Relaxed crystal structures

TlPrHgTe3 (Cmcm), relaxed in r2SCAN+rVV10:
{"group": "Cmcm", "cell": {"a": 4.51, "b": 15.167, "c": 11.83}, "sites": [["Tl", "4c", 0, 0.7592, 0.25], ["Pr", "4a", 0, 0, 0], ["Hg", "4c", 0, 0.4645, 0.25], ["Te", "8f", 0, 0.3563, 0.0568], ["Te", "4c", 0, 0.0851, 0.25]]}

Tl2PrAg3Te4 (Pnma), relaxed in r2SCAN+rVV10:
{"group": "Pnma", "cell": {"a": 17.066, "b": 4.569, "c": 15.037}, "sites": [["Tl", "4c", 0.1087, 0.75, 0.8403], ["Tl", "4c", 0.0821, 0.75, 0.6], ["Pr", "4c", 0.1463, 0.25, 0.2304], ["Ag", "4c", 0.2274, 0.75, 0.409], ["Ag", "4c", 0.2716, 0.25, 0.5456], ["Ag", "4c", 0.0281, 0.75, 0.0702], ["Te", "4c", 0.1332, 0.25, 0.444], ["Te", "4c", 0.1243, 0.25, 0.0158], ["Te", "4c", 0.278, 0.75, 0.2247], ["Te", "4c", 0.0188, 0.75, 0.2543]]}

TlPrHg2Te4 (P-3m1), relaxed in r2SCAN+rVV10:
{"group": "P-3m1", "cell": {"a": 4.608, "c": 15.494}, "sites": [["Pr", "1a", 0, 0, 0], ["Tl", "1b", 0, 0, 0.5], ["Te", "2d", "1/3", "2/3", 0.1125], ["Hg", "2d", "1/3", "2/3", 0.2941], ["Te", "2d", "1/3", "2/3", 0.6376]]}

TlPrHg2Te4 (P3m1), relaxed in r2SCAN+rVV10:
{"group": "P3m1", "cell": {"a": 4.605, "c": 15.504}, "sites": [["Pr", "1a", 0, 0, 0], ["Te", "1b", "1/3", "2/3", 0.1113], ["Hg", "1b", "1/3", "2/3", 0.296], ["Te", "1c", "2/3", "1/3", 0.3537], ["Hg", "1c", "2/3", "1/3", 0.5365], ["Te", "1a", 0, 0, 0.6029], ["Tl", "1b", "1/3", "2/3", 0.7455], ["Te", "1c", "2/3", "1/3", 0.8822]]}

TlPrHgTe3 (R3m), relaxed in r2SCAN+rVV10:
{"group": "R3m", "cell": {"a": 4.595, "c": 35.286}, "sites": [["Pr", "3a", 0, 0, 0], ["Te", "3a", 0, 0, 0.3822], ["Hg", "3a", 0, 0, 0.463], ["Te", "3a", 0, 0, 0.825], ["Tl", "3a", 0, 0, 0.2214], ["Te", "3a", 0, 0, 0.6146]]}

TlPrAg2Te3 (R3m), relaxed in r2SCAN+rVV10:
{"group": "R3m", "cell": {"a": 4.596, "c": 35.731}, "sites": [["Pr", "3a", 0, 0, 0], ["Te", "3a", 0, 0, 0.3854], ["Ag", "3a", 0, 0, 0.4702], ["Ag", "3a", 0, 0, 0.7519], ["Te", "3a", 0, 0, 0.8291], ["Tl", "3a", 0, 0, 0.2176], ["Te", "3a", 0, 0, 0.6182]]}

TlPrHgTe3 (Pnma), relaxed in r2SCAN+rVV10:
{"group": "Pnma", "cell": {"a": 11.838, "b": 4.509, "c": 15.17}, "sites": [["Tl", "4c", 0.7645, 0.25, 0.991], ["Pr", "4c", 0.0095, 0.25, 0.7473], ["Hg", "4c", 0.2435, 0.25, 0.2147], ["Te", "4c", 0.0476, 0.25, 0.109], ["Te", "4c", 0.4336, 0.25, 0.1039], ["Te", "4c", 0.2582, 0.25, 0.8352]]}

TlPrHgTe3 (P63mc), relaxed in r2SCAN+rVV10:
{"group": "P6_3mc", "cell": {"a": 4.595, "c": 23.534}, "sites": [["Pr", "2a", 0, 0, 0], ["Te", "2b", "1/3", "2/3", 0.0735], ["Hg", "2b", "1/3", "2/3", 0.1946], ["Te", "2a", 0, 0, 0.2378], ["Tl", "2b", "1/3", "2/3", 0.8322], ["Te", "2b", "1/3", "2/3", 0.4221]]}
